Relaxed structures: TaNbV3

Hydrostatic pressure was applied to TaNbV3. The atoms and the lattice relaxed at each pressure.

TaNbV3 (Cm), relaxed in r2SCAN+SOC (our DFT code):
{"group": "Cm", "cell": {"a": 9.889, "b": 3.121, "c": 6.846, "beta": 133.81}, "sites": [["Nb", "2a", 0.3085, 0.5, 0.4105], ["Ta", "2a", 0.4927, 0.5, 0.9925], ["V", "2a", 0.1178, 0.5, 0.8067], ["V", "2a", 0.1849, 0, 0.5921], ["V", "2a", 0.3961, 0, 0.1982]]}

TaNbV3 (Cm), relaxed in MS0 (VASP):
{"group": "Cm", "cell": {"a": 9.696, "b": 3.137, "c": 6.699, "beta": 132.09}, "sites": [["Nb", "2a", 0.3071, 0.5, 0.4092], ["Ta", "2a", 0.4928, 0.5, 0.9925], ["V", "2a", 0.1162, 0.5, 0.8064], ["V", "2a", 0.1876, 0, 0.5928], ["V", "2a", 0.3962, 0, 0.1991]]}

TaNbV3 (Cm), relaxed in HSE06 (our DFT code):
{"group": "Cm", "cell": {"a": 9.687, "b": 3.14, "c": 6.587, "beta": 130.85}, "sites": [["Nb", "2a", 0.1912, 0, 0.5903], ["Ta", "2a", 0.0091, 0, 0.0097], ["V", "2a", 0.1027, 0.5, 0.7987], ["V", "2a", 0.3195, 0.5, 0.4103], ["V", "2a", 0.3774, 0, 0.191]]}

TaNbV3 (Cm), relaxed in HSE12s (our DFT code):
{"group": "Cm", "cell": {"a": 9.63, "b": 3.141, "c": 6.565, "beta": 130.3}, "sites": [["Nb", "2a", 0.1914, 0, 0.5904], ["Ta", "2a", 0.0089, 0, 0.0096], ["V", "2a", 0.1026, 0.5, 0.7988], ["V", "2a", 0.3179, 0.5, 0.408], ["V", "2a", 0.3792, 0, 0.1933]]}

TaNbV3 (Cm), at 3 GPa, relaxed in r2SCAN (our DFT code):
{"group": "Cm", "cell": {"a": 9.835, "b": 3.106, "c": 6.818, "beta": 133.82}, "sites": [["Nb", "2a", 0.3085, 0.5, 0.2065], ["Ta", "2a", 0.4929, 0.5, 0.9931], ["V", "2a", 0.1172, 0.5, 0.4282], ["V", "2a", 0.1851, 0, 0.7783], ["V", "2a", 0.3963, 0, 0.594]]}

TaNbV3 (Cm), at 3 GPa, relaxed in PBEsol (our DFT code):
{"group": "Cm", "cell": {"a": 9.726, "b": 3.08, "c": 6.807, "beta": 134.03}, "sites": [["Nb", "2a", 0.3085, 0.5, 0.2068], ["Ta", "2a", 0.4933, 0.5, 0.9931], ["V", "2a", 0.1146, 0.5, 0.4248], ["V", "2a", 0.1869, 0, 0.7806], ["V", "2a", 0.3968, 0, 0.5948]]}

TaNbV3 (Cm), at 3 GPa, relaxed in HSE06 (our DFT code):
{"group": "Cm", "cell": {"a": 9.647, "b": 3.122, "c": 6.555, "beta": 130.89}, "sites": [["Nb", "2a", 0.1912, 0, 0.59], ["Ta", "2a", 0.009, 0, 0.0098], ["V", "2a", 0.1026, 0.5, 0.7986], ["V", "2a", 0.3198, 0.5, 0.411], ["V", "2a", 0.3773, 0, 0.1906]]}

TaNbV3 (Cm), at 3 GPa, relaxed in HSE12s (our DFT code):
{"group": "Cm", "cell": {"a": 9.589, "b": 3.125, "c": 6.532, "beta": 130.36}, "sites": [["Nb", "2a", 0.1915, 0, 0.5903], ["Ta", "2a", 0.0087, 0, 0.0095], ["V", "2a", 0.1026, 0.5, 0.7986], ["V", "2a", 0.3179, 0.5, 0.4083], ["V", "2a", 0.3793, 0, 0.1932]]}

TaNbV3 (Cm), at 6 GPa, relaxed in r2SCAN (our DFT code):
{"group": "Cm", "cell": {"a": 9.786, "b": 3.091, "c": 6.784, "beta": 133.82}, "sites": [["Nb", "2a", 0.3085, 0.5, 0.2064], ["Ta", "2a", 0.493, 0.5, 0.9932], ["V", "2a", 0.1169, 0.5, 0.4277], ["V", "2a", 0.1852, 0, 0.7787], ["V", "2a", 0.3964, 0, 0.594]]}

TaNbV3 (Cm), at 6 GPa, relaxed in PBEsol (our DFT code):
{"group": "Cm", "cell": {"a": 9.679, "b": 3.066, "c": 6.777, "beta": 134.05}, "sites": [["Nb", "2a", 0.3085, 0.5, 0.2067], ["Ta", "2a", 0.4934, 0.5, 0.9932], ["V", "2a", 0.1143, 0.5, 0.4244], ["V", "2a", 0.187, 0, 0.7809], ["V", "2a", 0.3968, 0, 0.5948]]}

TaNbV3 (Cm), at 6 GPa, relaxed in HSE06 (our DFT code):
{"group": "Cm", "cell": {"a": 9.603, "b": 3.107, "c": 6.523, "beta": 130.89}, "sites": [["Nb", "2a", 0.1914, 0, 0.59], ["Ta", "2a", 0.0088, 0, 0.0098], ["V", "2a", 0.1025, 0.5, 0.7984], ["V", "2a", 0.3196, 0.5, 0.4108], ["V", "2a", 0.3777, 0, 0.191]]}

TaNbV3 (Cm), at 6 GPa, relaxed in HSE12s (our DFT code):
{"group": "Cm", "cell": {"a": 9.55, "b": 3.109, "c": 6.503, "beta": 130.4}, "sites": [["Nb", "2a", 0.1915, 0, 0.5902], ["Ta", "2a", 0.0086, 0, 0.0095], ["V", "2a", 0.1025, 0.5, 0.7984], ["V", "2a", 0.318, 0.5, 0.4087], ["V", "2a", 0.3794, 0, 0.1932]]}

TaNbV3 (Cm), at 9 GPa, relaxed in r2SCAN (our DFT code):
{"group": "Cm", "cell": {"a": 9.74, "b": 3.076, "c": 6.753, "beta": 133.82}, "sites": [["Nb", "2a", 0.3086, 0.5, 0.2064], ["Ta", "2a", 0.4931, 0.5, 0.9933], ["V", "2a", 0.1166, 0.5, 0.4273], ["V", "2a", 0.1854, 0, 0.779], ["V", "2a", 0.3964, 0, 0.5939]]}

TaNbV3 (Cm), at 9 GPa, relaxed in PBEsol (our DFT code):
{"group": "Cm", "cell": {"a": 9.635, "b": 3.052, "c": 6.747, "beta": 134.07}, "sites": [["Nb", "2a", 0.3085, 0.5, 0.2066], ["Ta", "2a", 0.4934, 0.5, 0.9933], ["V", "2a", 0.1141, 0.5, 0.4241], ["V", "2a", 0.1871, 0, 0.7813], ["V", "2a", 0.3968, 0, 0.5947]]}

TaNbV3 (Cm), at 9 GPa, relaxed in HSE06 (our DFT code):
{"group": "Cm", "cell": {"a": 9.561, "b": 3.093, "c": 6.493, "beta": 130.91}, "sites": [["Nb", "2a", 0.1914, 0, 0.5899], ["Ta", "2a", 0.0087, 0, 0.0098], ["V", "2a", 0.1025, 0.5, 0.7982], ["V", "2a", 0.3194, 0.5, 0.4109], ["V", "2a", 0.3781, 0, 0.1911]]}

TaNbV3 (Cm), at 9 GPa, relaxed in HSE12s (our DFT code):
{"group": "Cm", "cell": {"a": 9.512, "b": 3.095, "c": 6.475, "beta": 130.44}, "sites": [["Nb", "2a", 0.1916, 0, 0.5901], ["Ta", "2a", 0.0085, 0, 0.0096], ["V", "2a", 0.1024, 0.5, 0.7983], ["V", "2a", 0.318, 0.5, 0.409], ["V", "2a", 0.3795, 0, 0.1931]]}

TaNbV3 (Cm), at 12 GPa, relaxed in r2SCAN (our DFT code):
{"group": "Cm", "cell": {"a": 9.696, "b": 3.063, "c": 6.723, "beta": 133.83}, "sites": [["Nb", "2a", 0.3086, 0.5, 0.2063], ["Ta", "2a", 0.4932, 0.5, 0.9934], ["V", "2a", 0.1163, 0.5, 0.427], ["V", "2a", 0.1855, 0, 0.7794], ["V", "2a", 0.3964, 0, 0.5939]]}

TaNbV3 (Cm), at 12 GPa, relaxed in PBEsol (our DFT code):
{"group": "Cm", "cell": {"a": 9.593, "b": 3.039, "c": 6.719, "beta": 134.08}, "sites": [["Nb", "2a", 0.3085, 0.5, 0.2066], ["Ta", "2a", 0.4935, 0.5, 0.9934], ["V", "2a", 0.1139, 0.5, 0.4238], ["V", "2a", 0.1873, 0, 0.7816], ["V", "2a", 0.3969, 0, 0.5947]]}

TaNbV3 (Cm), at 12 GPa, relaxed in r2SCAN+SOC (our DFT code):
{"group": "Cm", "cell": {"a": 9.692, "b": 3.063, "c": 6.714, "beta": 133.78}, "sites": [["Nb", "2a", 0.3086, 0.5, 0.4109], ["Ta", "2a", 0.4931, 0.5, 0.9928], ["V", "2a", 0.1164, 0.5, 0.8059], ["V", "2a", 0.1856, 0, 0.5916], ["V", "2a", 0.3963, 0, 0.1988]]}

TaNbV3 (Cm), at 12 GPa, relaxed in MS0 (VASP):
{"group": "Cm", "cell": {"a": 9.512, "b": 3.071, "c": 6.6, "beta": 132.25}, "sites": [["Nb", "2a", 0.3076, 0.5, 0.41], ["Ta", "2a", 0.4936, 0.5, 0.9932], ["V", "2a", 0.1144, 0.5, 0.8055], ["V", "2a", 0.1872, 0, 0.5927], ["V", "2a", 0.3972, 0, 0.1986]]}

TaNbV3 (Cm), at 12 GPa, relaxed in HSE06 (our DFT code):
{"group": "Cm", "cell": {"a": 9.523, "b": 3.08, "c": 6.468, "beta": 130.96}, "sites": [["Nb", "2a", 0.1915, 0, 0.5898], ["Ta", "2a", 0.0085, 0, 0.0098], ["V", "2a", 0.1024, 0.5, 0.7981], ["V", "2a", 0.3192, 0.5, 0.4109], ["V", "2a", 0.3784, 0, 0.1913]]}

TaNbV3 (Cm), at 12 GPa, relaxed in HSE12s (our DFT code):
{"group": "Cm", "cell": {"a": 9.483, "b": 3.08, "c": 6.452, "beta": 130.53}, "sites": [["Nb", "2a", 0.1919, 0, 0.5902], ["Ta", "2a", 0.0082, 0, 0.0095], ["V", "2a", 0.1025, 0.5, 0.7983], ["V", "2a", 0.3177, 0.5, 0.4086], ["V", "2a", 0.3797, 0, 0.1935]]}
